Relaxed crystal structures

CsMn4AsSe3 (Amm2), relaxed in r2SCAN:
{"group": "Amm2", "cell": {"a": 5.923, "b": 5.914, "c": 15.591}, "sites": [["Cs", "2a", 0, 0, 0.748], ["Mn", "8f", 0.2456, 0.2445, 0.0019], ["As", "2a", 0, 0, 0.0942], ["Se", "2b", 0.5, 0, 0.5911], ["Se", "2b", 0.5, 0, 0.9077], ["Se", "2a", 0, 0, 0.4084]]}

KMn4AsSe3 (Amm2), relaxed in r2SCAN:
{"group": "Amm2", "cell": {"a": 5.882, "b": 5.86, "c": 14.317}, "sites": [["K", "2a", 0, 0, 0.747], ["Mn", "8f", 0.2463, 0.2447, 0.0025], ["As", "2a", 0, 0, 0.1041], ["Se", "2b", 0.5, 0, 0.6012], ["Se", "2b", 0.5, 0, 0.8986], ["Se", "2a", 0, 0, 0.3998]]}

NaMn4AsSe3 (Pmm2), relaxed in r2SCAN:
{"group": "Pmm2", "cell": {"a": 5.861, "b": 5.892, "c": 7.103}, "sites": [["Na", "1c", 0.5, 0, 0.349], ["Mn", "4i", 0.2409, 0.2484, -0.0457], ["As", "1a", 0, 0, 0.1635], ["Se", "1d", 0.5, 0.5, 0.155], ["Se", "1c", 0.5, 0, 0.7547], ["Se", "1b", 0, 0.5, 0.7463]]}

BaMn4GeSe3 (Amm2), relaxed in r2SCAN:
{"group": "Amm2", "cell": {"a": 5.844, "b": 5.812, "c": 13.913}, "sites": [["Ba", "2a", 0, 0, 0.745], ["Mn", "8f", 0.243, 0.2411, 0.0024], ["Ge", "2a", 0, 0, 0.1125], ["Se", "2b", 0.5, 0, 0.6032], ["Se", "2b", 0.5, 0, 0.8916], ["Se", "2a", 0, 0, 0.3937]]}

BaMn4GeSe3 (Amm2), relaxed in r2SCAN:
{"group": "Amm2", "cell": {"a": 6.143, "b": 6.074, "c": 13.774}, "sites": [["Ba", "2a", 0, 0, 0.745], ["Mn", "8f", 0.2449, 0.2388, 0.001], ["Ge", "2a", 0, 0, 0.1095], ["Se", "2b", 0.5, 0, 0.5991], ["Se", "2b", 0.5, 0, 0.8832], ["Se", "2a", 0, 0, 0.3896]]}

KMn4AsSe3 (I-4m2), relaxed in r2SCAN:
{"group": "I-4m2", "cell": {"a": 5.87, "c": 28.611}, "sites": [["K", "2a", 0, 0, 0], ["K", "2c", 0, 0.5, 0.25], ["Mn", "16j", 0.2464, 0.2449, 0.1251], ["As", "4e", 0, 0, 0.1758], ["Se", "4e", 0, 0, 0.6743], ["Se", "4f", 0, 0.5, 0.0734], ["Se", "4f", 0, 0.5, 0.5729]]}

LiMn4AsSe3 (Cm), relaxed in r2SCAN:
{"group": "Cm", "cell": {"a": 8.359, "b": 8.345, "c": 6.178, "beta": 89.4}, "sites": [["Li", "2a", 0.25, 0, 0.5], ["Mn", "2a", 0.2554, 0, 0.0063], ["Mn", "2a", 0.766, 0, 0.0105], ["Mn", "4b", 0.0109, 0.2452, 0.0069], ["As", "2a", 0.0085, 0, 0.2412], ["Se", "2a", 0.5072, 0, 0.2346], ["Se", "4b", 0.2627, 0.2495, 0.7703]]}

KMn4AsSe3 (Pmc21), relaxed in r2SCAN:
{"group": "Pmc2_1", "cell": {"a": 4.21, "b": 10.696, "c": 10.305}, "sites": [["K", "2a", 0, 0.0714, 0.245], ["Mn", "2a", 0, 0.3652, 0.0259], ["Mn", "2b", 0.5, 0.859, 0.4532], ["Mn", "2a", 0, 0.7951, 0.0846], ["Mn", "2b", 0.5, 0.2982, 0.4002], ["Se", "2a", 0, 0.7829, 0.3359], ["Se", "2b", 0.5, 0.2965, 0.1469], ["Se", "2a", 0, 0.41, 0.4633], ["As", "2b", 0.5, 0.9108, 0.0138]]}

KMn4AsSe3 (Cmcm), relaxed in r2SCAN:
{"group": "Cmcm", "cell": {"a": 5.859, "b": 14.334, "c": 11.756}, "sites": [["K", "4c", 0, 0.9999, 0.25], ["Mn", "16h", 0.2443, 0.2562, 0.1268], ["As", "4c", 0, 0.3583, 0.25], ["Se", "4c", 0, 0.6541, 0.25], ["Se", "8f", 0, 0.8511, -0.0039]]}

KMn4AsSe3 (Pm), relaxed in r2SCAN:
{"group": "Pm", "cell": {"a": 7.249, "b": 4.247, "c": 8.103, "beta": 90.1}, "sites": [["K", "1a", 0, 0, 0], ["Se", "1a", 0.34, 0, 0.2994], ["As", "1b", 0.8402, 0.5, 0.2825], ["Se", "1a", 0.6791, 0, 0.6982], ["Se", "1b", 0.1733, 0.5, 0.7032], ["Mn", "1a", 0.3454, 0, 0.6082], ["Mn", "1b", 0.8352, 0.5, 0.5888], ["Mn", "1a", 0.6859, 0, 0.3788], ["Mn", "1b", 0.1666, 0.5, 0.3862]]}

KMn4AsSe3 (Amm2), relaxed in HSE06:
{"group": "Amm2", "cell": {"a": 6.035, "b": 5.999, "c": 14.569}, "sites": [["K", "2a", 0, 0, 0.747], ["Mn", "8f", 0.2462, 0.2438, 0.0052], ["As", "2a", 0, 0, 0.1055], ["Se", "2b", 0.5, 0, 0.6009], ["Se", "2b", 0.5, 0, 0.9028], ["Se", "2a", 0, 0, 0.4047]]}

KMn4AsSe3 (Pm), relaxed in HSE06:
{"group": "Pm", "cell": {"a": 7.371, "b": 4.31, "c": 8.229, "beta": 90.49}, "sites": [["K", "1a", 0, 0, 0], ["Se", "1a", 0.3429, 0, 0.3031], ["As", "1b", 0.8453, 0.5, 0.278], ["Se", "1a", 0.687, 0, 0.6921], ["Se", "1b", 0.1782, 0.5, 0.701], ["Mn", "1a", 0.3513, 0, 0.6134], ["Mn", "1b", 0.8413, 0.5, 0.5868], ["Mn", "1a", 0.6903, 0, 0.3674], ["Mn", "1b", 0.1704, 0.5, 0.3805]]}
